Relaxed surfaces of YZn2Ga (Cmcm)

Miller indices refer to the conventional cell with roughly a = 4.1 Å, b = 18.0 Å, c = 4.2 Å. A slab's termination, or an adsorbate's site, needn't be the most stable one. Unless it was free, the lattice is the bulk crystal's, which may come from another functional.

A (131) slab (10 Ga, 10 Y and 20 Zn atoms), relaxed in r2SCAN:
40
Lattice="5.8305 0 0 -1.4295 9.9048 0 0 0 27.1331" pbc="T T F"
Zn 2.224 0.016 7.894
Ga 0.469 3.953 7.982
Y 5.139 1.244 8.328
Zn -0.844 8.107 8.347
Zn 2.395 8.082 8.332
Ga 2.24 2.386 8.508
Y 3.651 5.174 8.558
Zn 0.772 6.241 8.783
Zn 3.672 8.812 10.383
Ga 3.652 2.816 10.518
Zn -0.656 6.852 10.831
Y 2.193 0.009 10.86
Zn 2.184 6.846 10.863
Y 0.789 3.915 11.157
Ga 5.093 1.082 11.386
Zn 3.694 4.976 11.636
Zn 0.74 7.488 12.811
Ga 0.774 1.562 13.188
Y 3.672 8.58 13.43
Zn -0.711 5.589 13.578
Zn 2.215 5.602 13.555
Y 3.663 2.612 13.703
Ga 0.731 9.63 13.945
Zn 0.765 3.704 14.323
Zn 3.641 6.216 15.497
Ga 3.672 0.205 15.747
Y 0.715 7.277 15.976
Y 0.741 1.278 16.273
Zn 2.161 4.34 16.302
Zn 5.151 4.346 16.27
Ga 3.683 8.376 16.615
Zn 3.663 2.38 16.75
Zn 0.733 4.951 18.35
Y 3.684 6.017 18.575
Ga -0.735 8.806 18.625
Y 3.625 0.043 18.805
Zn 2.349 3.084 18.786
Zn 4.94 3.11 18.801
Zn 0.71 1.271 19.239
Ga 1.035 7.238 19.151

A (100) slab (12 Ga, 12 Y and 24 Zn atoms), relaxed in r2SCAN with the first 16 atoms held:
48
Lattice="4.1095 0 0 0 17.7745 0 0 0 25.64" pbc="T T F"
Y 3.082 1.836 11.786
Zn 1.027 4.435 11.786
Zn 3.082 5.854 11.786
Ga 3.082 8.262 11.786
Ga 1.027 9.513 11.786
Zn 1.027 11.92 11.786
Zn 3.082 13.339 11.786
Y 1.027 15.938 11.786
Ga 1.027 0.626 13.854
Zn 1.027 3.033 13.854
Zn 3.082 4.452 13.854
Y 1.027 7.051 13.854
Y 3.082 10.723 13.854
Zn 1.027 13.322 13.854
Zn 3.082 14.741 13.854
Ga 3.082 17.149 13.854
Zn 1.027 4.325 7.618
Zn 3.082 13.449 7.618
Zn 3.082 5.737 7.651
Zn 1.027 12.038 7.651
Y 3.082 2.107 7.852
Y 1.027 15.668 7.852
Ga 3.082 8.232 8.064
Ga 1.027 9.543 8.064
Ga 1.027 0.617 9.539
Ga 3.082 17.157 9.539
Y 1.027 6.899 9.717
Y 3.082 10.875 9.717
Zn 1.027 3.022 9.771
Zn 3.082 4.388 9.84
Zn 1.027 13.387 9.84
Zn 3.082 14.753 9.771
Zn 1.027 4.5 15.8
Zn 3.082 13.275 15.8
Y 3.082 1.988 15.923
Zn 3.082 5.866 15.869
Zn 1.027 11.909 15.869
Y 1.027 15.787 15.923
Ga 3.082 8.27 16.101
Ga 1.027 9.504 16.101
Ga 1.027 0.655 17.576
Ga 3.082 17.119 17.576
Y 1.027 6.781 17.788
Y 3.082 10.994 17.788
Zn 1.027 3.151 17.989
Zn 3.082 4.562 18.022
Zn 1.027 13.212 18.022
Zn 3.082 14.624 17.989

A (150) slab (10 Ga, 10 Y and 20 Zn atoms), relaxed in r2SCAN with the first 10 atoms held:
40
Lattice="4.1095 0 0 0 13.6345 0 0 0 27.4445" pbc="T T F"
Zn 1.027 0.246 11.707
Zn 3.082 12.301 13.042
Ga 1.027 4.297 13.248
Zn 3.082 9.819 13.327
Y 3.082 1.94 13.678
Y 1.027 7.47 13.767
Zn 1.027 13.226 14.118
Ga 3.082 5.113 14.197
Zn 1.027 10.744 14.403
Zn 3.082 9.164 15.738
Zn 3.082 4.97 7.904
Ga 1.027 10.411 7.963
Zn 3.082 2.427 8.067
Y 3.082 8.341 8.396
Zn 1.027 6.091 8.489
Ga 3.082 11.556 8.536
Y 1.027 0.169 8.622
Zn 1.027 3.546 8.868
Zn 3.082 1.73 10.478
Ga 1.027 7.453 10.526
Zn 3.082 12.87 10.641
Y 3.082 5.138 11.056
Y 1.027 10.63 11.111
Zn 1.027 2.781 11.327
Ga 3.082 8.242 11.537
Ga 1.027 1.168 15.907
Zn 3.082 6.629 16.118
Y 3.082 12.415 16.334
Y 1.027 4.272 16.388
Zn 1.027 10.174 16.803
Ga 3.082 1.957 16.918
Zn 1.027 7.68 16.966
Zn 3.082 5.864 18.577
Y 3.082 9.241 18.823
Ga 1.027 11.489 18.908
Y 1.027 1.069 19.049
Zn 3.082 3.319 18.956
Zn 1.027 6.983 19.377
Zn 1.027 4.44 19.54
Ga 3.082 12.634 19.482

A (110) slab (6 Ga, 6 Y and 12 Zn atoms), relaxed in r2SCAN with the first 8 atoms held:
24
Lattice="4.1095 0 0 0 9.1247 0 0 0 26.5529" pbc="T T F"
Y 1.027 1.788 11.678
Zn 3.082 4.32 12.267
Zn 1.027 5.702 12.589
Ga 1.027 8.047 13.135
Ga 3.082 0.141 13.418
Zn 3.082 2.485 13.964
Zn 1.027 3.868 14.285
Y 3.082 6.399 14.874
Y 1.027 2.889 7.947
Zn 3.082 5.126 8.256
Zn 1.027 6.48 8.521
Ga 3.082 1.023 9.072
Ga 1.027 8.896 9.246
Zn 3.082 3.327 10.005
Zn 1.027 4.712 10.359
Y 3.082 7.296 10.785
Y 1.027 0.891 15.768
Zn 3.082 3.476 16.194
Zn 1.027 4.86 16.548
Ga 3.082 8.416 17.306
Ga 1.027 7.164 17.481
Zn 3.082 1.707 18.032
Zn 1.027 3.062 18.296
Y 3.082 5.298 18.606

A (111) slab (16 Ga, 16 Y and 32 Zn atoms), relaxed in r2SCAN:
64
Lattice="5.8305 0 0 2.934 18.012 0 0 0 26.8097" pbc="T T F"
Zn 3.463 13.998 7.905
Zn 6.75 14.042 7.91
Ga 1.868 9.602 8.525
Ga 0.541 1.371 8.578
Y 5.059 10.987 8.696
Zn 2.175 12.011 8.684
Zn 0.783 3.803 8.822
Y 3.62 2.449 8.929
Zn 3.666 5.767 9.242
Zn 5.097 15.37 9.195
Ga 3.652 8.232 9.488
Y 8.061 16.672 9.465
Ga 5.094 17.801 9.544
Y 6.542 7.084 9.628
Zn 3.687 13.446 10.415
Zn 6.516 13.446 10.399
Zn 5.143 4.444 10.714
Zn 2.177 4.49 10.758
Ga 5.083 9.35 11.218
Ga 3.596 0.574 11.383
Y 2.213 10.636 11.453
Zn 5.104 11.747 11.626
Y 0.747 1.745 11.756
Zn 3.647 2.907 11.975
Zn 8.006 14.735 11.952
Y 5.097 15.919 12.27
Zn 6.539 5.628 12.374
Y 3.645 6.851 12.483
Ga 8.026 17.085 12.539
Ga 6.51 8.011 12.645
Zn 6.567 13.043 13.163
Zn 3.622 13.051 13.167
Zn 2.16 4.025 13.646
Zn 5.105 4.017 13.643
Ga 2.217 9.058 14.164
Y 5.082 10.217 14.327
Ga 3.635 17.995 14.27
Zn 2.188 11.441 14.435
Y 3.63 1.149 14.54
Zn 5.08 14.162 14.835
Zn 0.721 2.333 14.858
Y 7.98 15.324 15.053
Zn 3.623 5.321 15.184
Y 6.514 6.432 15.356
Ga 5.131 16.495 15.426
Ga 3.644 7.719 15.592
Zn 3.584 12.624 16.096
Zn 6.55 12.579 16.052
Zn 2.211 3.623 16.411
Zn 5.04 3.622 16.395
Y 2.185 9.984 17.182
Y 0.666 0.396 17.344
Ga 5.075 8.837 17.322
Ga 6.567 17.279 17.266
Zn 3.63 1.699 17.615
Zn 5.061 11.301 17.567
Y 5.107 14.62 17.881
Zn 7.944 13.266 17.987
Zn 6.552 5.057 18.126
Y 3.668 6.081 18.114
Ga 8.186 15.698 18.231
Ga 6.859 7.466 18.285
Zn 1.977 3.026 18.899
Zn 5.264 3.07 18.905
